Relaxed point defects in CaSe2Tl2 (P-3m1)

Each is one defect in a periodic cell, named by the atoms that it adds and removes. Nearby atoms may have rearranged, and its site needn't be the most stable one. Unless it was free, the lattice is the bulk crystal's, which may come from another functional.

One interstitial H atom (Ca10HSe20Tl20, charge +1), loosely relaxed in r2SCAN+rVV10:
51
Lattice="-10.5085 3.6403 0 -6.3051 -3.6403 -9.7774 -4.2034 -7.2805 9.7774" pbc="T T T"
Se -14.693 -1.217 -8.098
Tl -12.588 -2.452 -6.333
Tl -16.829 -2.439 -6.303
Tl -8.552 -2.518 -6.199
Tl -14.578 0.963 -6.083
Tl -16.819 -4.873 -3.534
Tl -12.665 -4.809 -3.521
Tl -8.404 -4.83 -3.518
Tl -14.636 -1.244 -3.468
Tl -10.532 -1.211 -3.465
Tl -6.301 -1.196 -3.494
Se -10.554 -6.039 -1.766
Se -16.783 -2.397 -1.775
Se -18.943 -6.075 -1.716
Se -14.755 -6.045 -1.705
Se -12.63 -2.434 -1.664
Se -8.422 -2.428 -1.718
Se -4.212 -2.422 -1.721
Se -10.534 1.196 -1.701
Ca -8.379 -7.176 -0.232
Ca -12.648 -7.197 -0.091
Ca -16.83 -7.279 -0.021
Ca -14.753 -3.632 0.003
Ca -10.527 -3.625 -0.017
Ca -6.311 -3.621 -0.033
Ca -12.632 0.008 0.003
Ca -8.413 -0.009 -0.016
Ca -4.205 0.007 -0.014
Ca -10.499 3.588 -0.036
Se -8.429 -4.865 1.618
Se -14.634 -8.459 1.664
Se -10.436 -8.481 1.715
Se -12.642 -4.852 1.681
Se -16.972 -4.829 1.658
Se -4.227 -4.846 1.671
Se -10.515 -1.2 1.676
Se -6.302 -1.207 1.666
Se -2.094 -1.182 1.691
H -8.91 -8.373 1.816
Tl -8.426 -2.438 3.436
Tl -14.779 -6.046 3.457
Tl -6.37 -6.043 3.455
Tl -10.522 -5.915 3.519
Tl -12.646 -2.406 3.46
Tl -4.245 -2.446 3.471
Tl -12.625 -4.864 6.284
Tl -8.385 -4.851 6.313
Tl -4.227 -4.874 6.257
Tl -16.795 -4.797 6.316
Se -10.523 -6.068 8.074
Se -6.292 -6.046 8.132

One interstitial H atom (Ca19HSe38Tl38, charge -1), relaxed in r2SCAN+rVV10:
96
Lattice="2.1017 -10.9208 -9.7774 -8.4068 -7.2805 9.7774 -14.712 3.6403 0" pbc="T T T"
Ca -12.607 -7.281 -9.742
Se -6.302 -8.497 -8.079
Se -2.131 -8.477 -8.105
Se -10.513 -8.495 -8.049
Tl -8.4 -9.722 -6.28
Tl -4.179 -9.696 -6.293
Tl -6.318 -6.048 -6.312
Tl 0.085 -9.744 -6.19
Tl -12.614 -9.625 -6.19
Tl -10.58 -6.119 -6.192
H -12.608 -7.283 -4.885
Tl -10.591 -8.457 -3.587
Tl -14.637 -8.442 -3.587
Tl -12.605 -4.939 -3.587
Tl -12.615 -12.165 -3.486
Tl -4.189 -12.156 -3.466
Tl -16.809 -12.123 -3.46
Tl -8.404 -12.121 -3.469
Tl -6.329 -8.507 -3.485
Tl -2.108 -8.479 -3.498
Tl 0.023 -4.86 -3.465
Tl -8.397 -4.846 -3.5
Tl -4.197 -4.847 -3.483
Tl -10.527 -1.214 -3.468
Se -18.919 -13.363 -1.671
Se -14.721 -13.365 -1.676
Se -10.498 -13.355 -1.684
Se -6.311 -13.366 -1.679
Se -16.852 -9.729 -1.666
Se -12.611 -9.709 -1.728
Se -8.375 -9.725 -1.67
Se -4.205 -9.705 -1.699
Se -14.707 -6.067 -1.729
Se -10.51 -6.07 -1.725
Se -6.297 -6.066 -1.692
Se -2.106 -6.052 -1.688
Se -12.606 -2.385 -1.666
Se -8.404 -2.418 -1.686
Se -4.197 -2.422 -1.67
Se -0.006 -2.417 -1.672
Ca -16.819 -14.557 0.034
Ca -12.609 -14.559 0.008
Ca -8.411 -14.57 0.026
Ca -18.912 -10.931 0.02
Ca -14.715 -10.911 -0.021
Ca -10.503 -10.913 -0.026
Ca -6.304 -10.924 -0.008
Ca -16.807 -7.286 -0.034
Ca -12.613 -7.281 -0.035
Ca -8.41 -7.289 -0.027
Ca -4.199 -7.282 -0.008
Ca -14.701 -3.642 -0.025
Ca -10.519 -3.641 -0.025
Ca -6.305 -3.641 0
Ca -2.091 -3.641 0.026
Ca -12.62 0 0.026
Ca -8.411 0.001 0.008
Ca -4.199 0.009 0.028
Se -21.014 -12.135 1.727
Se -16.774 -12.113 1.666
Se -12.603 -12.117 1.677
Se -8.416 -12.127 1.685
Se -18.904 -8.477 1.678
Se -14.707 -8.481 1.671
Se -10.512 -8.488 1.669
Se -6.305 -8.488 1.685
Se -16.808 -4.864 1.669
Se -12.605 -4.866 1.673
Se -8.413 -4.859 1.671
Se -4.205 -4.863 1.687
Se -14.715 -1.257 1.667
Se -10.504 -1.23 1.689
Se -6.313 -1.215 1.692
Se -2.099 -1.212 1.727
Tl -10.511 -13.359 3.469
Tl -21.011 -9.679 3.485
Tl -16.817 -9.718 3.461
Tl -12.615 -9.701 3.462
Tl -8.414 -9.702 3.471
Tl -18.907 -6.057 3.475
Tl -14.713 -6.063 3.464
Tl -10.511 -6.066 3.466
Tl -6.31 -6.061 3.477
Tl -16.793 -2.427 3.468
Tl -12.631 -2.423 3.467
Tl -8.412 -2.433 3.484
Tl -4.214 -2.435 3.5
Tl -14.706 -8.498 6.301
Tl -10.506 -8.496 6.312
Tl -21.017 -4.859 6.314
Tl -16.822 -4.862 6.304
Tl -12.603 -4.859 6.308
Tl -8.401 -4.865 6.315
Se -18.92 -6.059 8.108
Se -14.712 -6.074 8.094
Se -10.504 -6.074 8.108
